Relaxed structures from a DFT study of the etch step *Hf + *OH + HCl(g) + H2O(g) → *Hf-Cl + H2O(g) + H2O(g) (HCl turning OH into H2O, with H2O as the proton's relay) on hydroxylated monoclinic HfO2(-111), with 2.3 terminal OH and 2.3 bridging OH per nm²

They can include metastable forms and reference structures, such as a clean host or a free molecule. Learned potentials proposed many of the starting structures, and made any amorphous part.

A slab (ClH11Hf36O77), relaxed in r2SCAN+rVV10 with the first 45 atoms held:
125
Lattice="11.8704 0 0 -4.9449 11.0328 0 0 0 25" pbc="T T F"
H 5.751 0.775 6.004
H 0.148 4.439 6
H 6.411 8.122 6.001
O 6.536 0.742 6.556
O 0.933 4.409 6.553
O 7.196 8.091 6.554
H 7.313 2.317 6.789
H 1.708 5.995 6.787
H -3.897 9.674 6.787
O 7.827 3.063 7.194
O 2.221 6.74 7.193
O -3.384 10.418 7.194
O 10.59 0.437 7.717
O 4.985 4.115 7.717
O -0.62 7.793 7.717
O 4.18 0.523 7.891
O -1.425 4.201 7.891
O 4.84 7.878 7.891
O 1.743 1.992 8.309
Hf 9.5 2.307 8.263
O 8.008 5.67 8.308
Hf 3.895 5.984 8.263
O 2.403 9.348 8.307
Hf -1.71 9.662 8.263
Hf 6.26 0.164 8.485
O 8.253 0.694 8.528
Hf 3.756 2.563 8.468
Hf 0.655 3.841 8.484
O 2.648 4.372 8.528
Hf -1.849 6.241 8.467
Hf 6.92 7.519 8.484
O -2.957 8.05 8.527
Hf 4.416 9.918 8.467
Hf 0.508 0.409 8.787
Hf 6.774 4.087 8.787
Hf 1.168 7.764 8.787
O 5.817 2.115 9.188
O 0.213 5.793 9.187
O 6.478 9.47 9.187
O -0.555 2.245 9.378
O 5.71 5.923 9.378
O 0.105 9.6 9.378
O 8.502 3.201 9.729
O 2.897 6.879 9.728
O -2.708 10.556 9.728
O 3.703 2.752 10.433
O -1.905 6.438 10.44
O 4.357 10.126 10.429
O 6.613 0.153 10.783
O 1.007 3.845 10.804
O 7.276 7.494 10.794
O 0.199 0.305 10.946
O 6.467 3.977 10.939
O 0.864 7.644 10.939
Hf 5.504 1.97 11.297
Hf -0.13 5.656 11.287
Hf 6.158 9.341 11.29
Hf 0.39 9.631 11.545
O 4.229 0.409 11.62
Hf -0.273 2.292 11.611
O -1.388 4.095 11.611
Hf 5.991 5.948 11.555
O 4.888 7.767 11.589
O 9.634 1.688 11.709
O 3.999 5.358 11.672
Hf 2.924 7.202 11.727
O -1.582 9.021 11.675
Hf -2.701 10.844 11.75
Hf 8.516 3.498 11.769
Hf 8.36 0.123 11.983
Hf 2.769 3.766 11.964
Hf -2.853 7.472 11.993
O 1.774 1.786 12.337
O 2.423 9.159 12.328
O 8.017 5.471 12.368
O 7.245 1.959 12.5
O 1.624 5.637 12.543
O -3.975 9.308 12.489
O 4.556 3.001 12.843
O 5.194 10.342 12.831
O -1.034 6.645 12.88
O -0.232 2.628 13.637
O 5.924 6.169 13.595
O 0.366 9.861 13.576
O 3.22 7.233 13.864
O -2.406 10.863 13.914
O 8.802 3.546 13.983
O 2.439 3.649 14.059
O -3.195 7.358 14.059
O 3.045 10.992 14.064
Hf 1.46 1.662 14.493
Hf 7.721 5.36 14.516
Hf 2.138 9.057 14.501
Hf 1.989 5.631 14.602
O 5.589 1.387 14.706
O 6.247 8.71 14.721
Hf 7.606 1.925 14.811
Hf 4.487 3.188 14.811
Hf -1.097 6.923 14.839
Hf -3.63 9.267 14.809
Hf 5.143 10.557 14.793
O 0.239 0.06 14.977
O 6.47 3.777 15.011
O 0.95 7.449 15.013
Hf -0.597 10.825 15.034
O 0.087 5.103 15.071
Hf 4.988 7.153 15.061
O 9.678 1.495 15.238
Hf -1.297 3.501 15.255
O -1.548 8.917 15.423
O 3.852 5.284 15.486
O -2.343 5.435 15.492
O 3.272 1.643 15.562
O 3.915 9.004 15.576
O 0.519 2.623 16.083
O 6.649 6.38 16.106
O 1.084 10.077 16.09
H 7.165 7.119 16.526
H 1.606 10.81 16.512
O 7.322 1.337 16.711
O 7.942 8.681 16.73
H 0.45 2.319 16.992
H 8.043 1.503 17.331
H -3.161 8.637 17.306
Cl 9.908 3.349 17.627

A slab (ClH11Hf36O77), relaxed in r2SCAN+rVV10 with the first 45 atoms held:
125
Lattice="11.8704 0 0 -4.9449 11.0328 0 0 0 25" pbc="T T F"
H 5.75 0.78 6
H 0.15 4.44 6
H 6.41 8.12 6
O 6.54 0.74 6.56
O 0.93 4.41 6.55
O 7.2 8.09 6.55
H 7.31 2.32 6.79
H 1.71 6 6.79
H -3.9 9.67 6.79
O 7.83 3.06 7.19
O 2.22 6.74 7.19
O -3.38 10.42 7.19
O 10.59 0.44 7.72
O 4.99 4.11 7.72
O -0.62 7.79 7.72
O 4.18 0.52 7.89
O -1.43 4.2 7.89
O 4.84 7.88 7.89
O 1.74 1.99 8.31
Hf 9.5 2.31 8.26
O 8.01 5.67 8.31
Hf 3.9 5.98 8.26
O 2.4 9.35 8.31
Hf -1.71 9.66 8.26
Hf 6.26 0.16 8.48
O 8.25 0.69 8.53
Hf 3.76 2.56 8.47
Hf 0.65 3.84 8.48
O 2.65 4.37 8.53
Hf -1.85 6.24 8.47
Hf 6.92 7.52 8.48
O -2.96 8.05 8.53
Hf 4.42 9.92 8.47
Hf 0.51 0.41 8.79
Hf 6.77 4.09 8.79
Hf 1.17 7.76 8.79
O 5.82 2.12 9.19
O 0.21 5.79 9.19
O 6.48 9.47 9.19
O -0.56 2.25 9.38
O 5.71 5.92 9.38
O 0.1 9.6 9.38
O 8.5 3.2 9.73
O 2.9 6.88 9.73
O -2.71 10.56 9.73
O 3.699 2.766 10.434
O -1.907 6.45 10.438
O 4.362 10.12 10.437
O 6.613 0.145 10.788
O 1.007 3.828 10.786
O 7.276 7.508 10.796
O 0.204 0.297 10.943
O 6.471 3.979 10.942
O 0.863 7.653 10.94
Hf 5.493 1.977 11.298
Hf -0.116 5.654 11.3
Hf 6.15 9.332 11.301
Hf -0.268 2.279 11.548
Hf 0.391 9.631 11.549
O 4.223 0.413 11.611
O -1.383 4.09 11.611
Hf 5.999 5.955 11.553
O 4.886 7.767 11.619
O 9.628 1.677 11.683
O 4.023 5.36 11.681
O -1.589 9.037 11.685
Hf 8.512 3.491 11.752
Hf 2.906 7.172 11.754
Hf -2.696 10.856 11.75
Hf 8.359 0.115 11.989
Hf 2.755 3.798 11.985
Hf -2.849 7.47 11.997
O 1.771 1.799 12.351
O 8.038 5.469 12.359
O 2.43 9.146 12.356
O 7.237 1.947 12.502
O 1.63 5.63 12.503
O -3.971 9.31 12.528
O 4.549 3.006 12.845
O -1.065 6.676 12.855
O 5.205 10.347 12.852
O -0.274 2.554 13.573
O 5.991 6.215 13.584
O 0.391 9.907 13.577
O 8.806 3.519 13.922
O 3.201 7.201 13.924
O -2.403 10.893 13.917
O 2.426 3.663 14.08
O -3.2 7.332 14.105
O 3.087 11.01 14.086
Hf 1.474 1.694 14.508
Hf 7.742 5.345 14.51
Hf 2.13 9.035 14.514
O 5.598 1.389 14.738
O -0.009 5.067 14.748
Hf 7.592 1.92 14.81
Hf 4.496 3.213 14.81
Hf 1.984 5.604 14.812
Hf -1.116 6.886 14.82
O 6.277 8.74 14.766
Hf -3.604 9.307 14.772
Hf 5.157 10.564 14.816
O 0.239 0.103 14.94
Hf -1.256 3.466 15.043
O 6.509 3.764 14.994
Hf 5.006 7.147 15.04
O 0.901 7.45 15
Hf -0.595 10.826 15.045
O -1.552 8.914 15.33
O 9.67 1.561 15.401
O 4.059 5.245 15.4
O 3.267 1.668 15.567
O -2.346 5.331 15.576
O 3.928 9.012 15.57
O 0.421 2.707 16.097
O 6.661 6.334 16.112
O 1.077 10.064 16.1
H 0.935 3.452 16.51
H 1.59 10.808 16.512
H 7.163 6.977 16.648
O 7.306 1.332 16.731
O 1.701 5.007 16.732
Cl -3.872 9.003 17.227
H 8.078 1.298 17.301
H 2.475 4.975 17.3
